Relaxed crystal structures

Sm4N2S3 (C2/m), relaxed in r2SCAN+rVV10:
{"group": "C2/m", "cell": {"a": 13.185, "b": 3.915, "c": 10.115, "beta": 129.01}, "sites": [["Sm", "4i", 0.245, 0, 0.3534], ["Sm", "4i", 0.4359, 0, 0.1426], ["N", "4i", 0.3541, 0, 0.6404], ["S", "2a", 0, 0, 0], ["S", "4i", 0.169, 0, 0.78]]}

Sm2ZrN2S2 (R-3m), relaxed in r2SCAN+rVV10:
{"group": "R-3m", "cell": {"a": 3.599, "c": 35.185}, "sites": [["Zr", "3a", 0, 0, 0], ["N", "6c", 0, 0, 0.3014], ["Sm", "6c", 0, 0, 0.4147], ["S", "6c", 0, 0, 0.1256]]}

SmN (Fm-3m), relaxed in r2SCAN+rVV10:
{"group": "Fm-3m", "cell": {"a": 5.04}, "sites": [["Sm", "4a", 0, 0, 0], ["N", "4b", 0.5, 0.5, 0.5]]}

SmAsS (Pnma), relaxed in r2SCAN+rVV10:
{"group": "Pnma", "cell": {"a": 17.236, "b": 3.857, "c": 3.903}, "sites": [["Sm", "4c", 0.1453, 0.25, 0.7324], ["As", "4c", 0.0015, 0.25, 0.2132], ["S", "4c", 0.3131, 0.25, 0.7348]]}

Sm3Mg2N5S2 (P4/nmm), relaxed in r2SCAN+rVV10:
{"group": "P4/nmm", "origin": 2, "cell": {"a": 3.577, "c": 31.972}, "sites": [["Sm", "2c", 0.25, 0.25, 0.9607], ["Sm", "2c", 0.25, 0.25, 0.1181], ["Sm", "2c", 0.25, 0.25, 0.8047], ["Mg", "2c", 0.25, 0.25, 0.2743], ["Mg", "2c", 0.25, 0.25, 0.6391], ["N", "2c", 0.25, 0.25, 0.0393], ["N", "2c", 0.25, 0.25, 0.8818], ["N", "2c", 0.25, 0.25, 0.1957], ["N", "2c", 0.25, 0.25, 0.5654], ["N", "2c", 0.25, 0.25, 0.5311], ["S", "2c", 0.25, 0.25, 0.7186], ["S", "2c", 0.25, 0.25, 0.3628]]}

SmMgN2S (P4/nmm), relaxed in r2SCAN+rVV10:
{"group": "P4/nmm", "origin": 2, "cell": {"a": 3.581, "c": 26.914}, "sites": [["Sm", "2c", 0.25, 0.25, 0.0469], ["Sm", "2c", 0.25, 0.25, 0.8616], ["Mg", "2c", 0.25, 0.25, 0.2322], ["Mg", "2c", 0.25, 0.25, 0.6649], ["N", "2c", 0.25, 0.25, 0.9531], ["N", "2c", 0.25, 0.25, 0.139], ["N", "2c", 0.25, 0.25, 0.5774], ["N", "2c", 0.25, 0.25, 0.5367], ["S", "2c", 0.25, 0.25, 0.7592], ["S", "2c", 0.25, 0.25, 0.3373]]}

Sm5Mg4N7S4 (P4/mmm), relaxed in r2SCAN+rVV10:
{"group": "P4/mmm", "cell": {"a": 3.579, "c": 26.344}, "sites": [["Sm", "1c", 0.5, 0.5, 0], ["Sm", "2g", 0, 0, 0.0956], ["Sm", "2h", 0.5, 0.5, 0.1892], ["Mg", "2g", 0, 0, 0.2851], ["Mg", "2h", 0.5, 0.5, 0.3902], ["N", "1a", 0, 0, 0], ["N", "2h", 0.5, 0.5, 0.0956], ["N", "2g", 0, 0, 0.1898], ["N", "2h", 0.5, 0.5, 0.4792], ["S", "2h", 0.5, 0.5, 0.2938], ["S", "2g", 0, 0, 0.3924]]}

Sm2MgN4S (P4/nmm), relaxed in r2SCAN+rVV10:
{"group": "P4/nmm", "origin": 2, "cell": {"a": 3.57, "c": 21.438}, "sites": [["Sm", "2c", 0.25, 0.25, 0.0589], ["Sm", "2c", 0.25, 0.25, 0.8253], ["Mg", "2c", 0.25, 0.25, 0.284], ["N", "2c", 0.25, 0.25, 0.9412], ["N", "2c", 0.25, 0.25, 0.1753], ["N", "2c", 0.25, 0.25, 0.4028], ["N", "2c", 0.25, 0.25, 0.4538], ["S", "2c", 0.25, 0.25, 0.6958]]}

Sm3Mg2N5S2 (P4mm), relaxed in r2SCAN+rVV10:
{"group": "P4mm", "cell": {"a": 3.58, "c": 31.746}, "sites": [["Sm", "1a", 0, 0, 0.219], ["Sm", "1b", 0.5, 0.5, 0.2971], ["Sm", "1a", 0, 0, 0.3764], ["Sm", "1b", 0.5, 0.5, 0.4555], ["Sm", "1a", 0, 0, 0.5349], ["Sm", "1b", 0.5, 0.5, 0.6126], ["Mg", "1b", 0.5, 0.5, 0.1455], ["Mg", "1a", 0, 0, 0.6901], ["Mg", "1b", 0.5, 0.5, 0.7826], ["Mg", "1a", 0, 0, 0.8589], ["N", "1b", 0.5, 0.5, 0.0309], ["N", "1b", 0.5, 0.5, 0.0654], ["N", "1b", 0.5, 0.5, 0.2184], ["N", "1a", 0, 0, 0.297], ["N", "1b", 0.5, 0.5, 0.3763], ["N", "1a", 0, 0, 0.4554], ["N", "1b", 0.5, 0.5, 0.5348], ["N", "1a", 0, 0, 0.613], ["N", "1a", 0, 0, 0.9344], ["N", "1a", 0, 0, 0.9689], ["S", "1a", 0, 0, 0.1315], ["S", "1b", 0.5, 0.5, 0.6993], ["S", "1a", 0, 0, 0.7781], ["S", "1b", 0.5, 0.5, 0.8644]]}

SmS2 (P21/c), relaxed in r2SCAN+rVV10:
{"group": "P2_1/a", "cell": {"a": 7.934, "b": 3.972, "c": 8.004, "beta": 89.99}, "sites": [["Sm", "4e", 0.3707, 0.2874, 0.2752], ["S", "4e", 0.3747, 0.2605, 0.6323], ["S", "4e", 0.3909, 0.8406, 0.0026]]}
